Relaxed point defects in IrSc2O6 (P321)

Each is one defect in a periodic cell, named by the atoms that it adds and removes. Nearby atoms may have rearranged, and its site needn't be the most stable one. Unless it was free, the lattice is the bulk crystal's, which may come from another functional.

One O vacancy (Ir12O71Sc24, net moment 0.1 μB), relaxed in r2SCAN:
107
Lattice="4.367 -7.5638 0 -8.7339 0 0 13.1009 -7.5638 -19.1005" pbc="T T T"
Sc 11.475 -10.372 -19.092
Ir 13.076 -7.598 -19.098
O 16.118 -14.253 -18.055
O 10.134 -14.483 -18.002
O 12.944 -9.19 -18.026
O 14.376 -11.778 -17.858
O 13.2 -14.253 -17.791
O 11.551 -11.972 -17.808
O 10.113 -9.343 -17.78
O 7.337 -9.228 -17.77
O 8.599 -11.665 -17.749
Sc 5.645 -10.08 -16.898
Sc 9.973 -12.887 -16.69
Ir 13.004 -12.694 -16.726
Ir 8.712 -10.068 -16.696
Sc 10.475 -7.539 -16.701
O 13.002 -11.083 -15.674
O 11.642 -13.565 -15.618
O 14.467 -13.407 -15.596
O 9.999 -11.006 -15.621
O 7.197 -10.636 -15.598
O 8.865 -8.484 -15.623
O 8.544 -13.519 -15.355
O 11.773 -8.481 -15.358
Sc 7.108 -12.325 -14.413
Sc 11.526 -10.396 -14.333
Ir 4.254 -7.582 -14.236
Sc 7.76 -7.469 -14.214
O 4.438 -9.315 -13.444
O 5.85 -6.988 -13.354
O 3.109 -6.509 -13.196
O 8.755 -11.653 -13.066
O 11.7 -11.988 -13.023
O 5.727 -11.702 -12.974
O 10.24 -9.314 -13.007
O 7.468 -9.214 -13.025
O 9.003 -6.626 -12.966
Ir 8.811 -10.1 -11.958
Sc 5.764 -9.821 -11.96
Sc 5.702 -5.342 -11.996
Sc 1.806 -7.566 -11.87
Ir 0.054 -5.02 -11.892
O 10.102 -11.051 -10.893
O 4.355 -10.995 -10.853
O 7.351 -10.769 -10.888
O 7.417 -5.902 -10.874
O 8.952 -8.514 -10.845
O 1.446 -5.788 -10.808
O 3.119 -8.491 -10.626
O 5.863 -8.273 -10.611
O 4.31 -5.978 -10.614
Sc 7.61 -7.59 -9.556
Sc 2.787 -10.331 -9.544
Ir 4.423 -7.574 -9.546
Sc 2.837 -4.792 -9.548
O 4.292 -9.172 -8.496
O 5.858 -6.875 -8.494
O 3.083 -6.684 -8.509
O 7.411 -9.263 -8.25
O 1.435 -9.343 -8.247
O 0.172 -6.645 -8.241
O -1.414 -4.378 -8.244
O 1.343 -4.142 -8.242
O 4.36 -4.125 -8.247
Ir 8.763 -10.095 -7.16
Sc 5.706 -9.849 -7.163
Sc 1.78 -7.572 -7.169
Sc 5.708 -5.31 -7.157
Ir 0.03 -5.054 -7.169
O 0.165 -8.506 -6.093
O -1.323 -5.897 -6.086
O 1.43 -5.809 -6.086
O -3.033 -3.452 -6.089
O -0.025 -3.466 -6.083
O 2.951 -3.21 -6.091
O 3.054 -8.479 -5.837
O 5.82 -8.279 -5.837
O 4.27 -5.98 -5.836
Sc -1.169 -7.581 -4.781
Ir 4.377 -7.578 -4.78
Sc 2.78 -4.82 -4.774
Sc -1.576 -2.78 -4.773
O -2.917 -6.881 -3.723
O 3.046 -6.687 -3.725
O -0.108 -1.612 -3.724
O 0.139 -6.655 -3.469
O -1.453 -4.392 -3.47
O 1.301 -4.151 -3.467
O -4.423 -4.135 -3.475
O -2.965 -1.798 -3.476
O -5.726 -1.703 -3.481
Sc 1.741 -7.59 -2.4
Sc -3.063 -5.314 -2.393
Ir -0.008 -5.065 -2.391
Ir -4.376 -2.54 -2.395
Sc 1.303 -2.297 -2.394
O -1.361 -5.911 -1.312
O 1.4 -5.824 -1.319
O -3.08 -3.463 -1.312
O -0.071 -3.472 -1.316
O -5.823 -3.216 -1.32
O -4.241 -0.953 -1.319
O -1.344 -0.922 -1.059
O -4.469 -5.995 -1.05
O -7.314 -0.744 -1.043
Sc 2.766 -4.843 -0.029
Sc -5.582 -0.029 -0.013
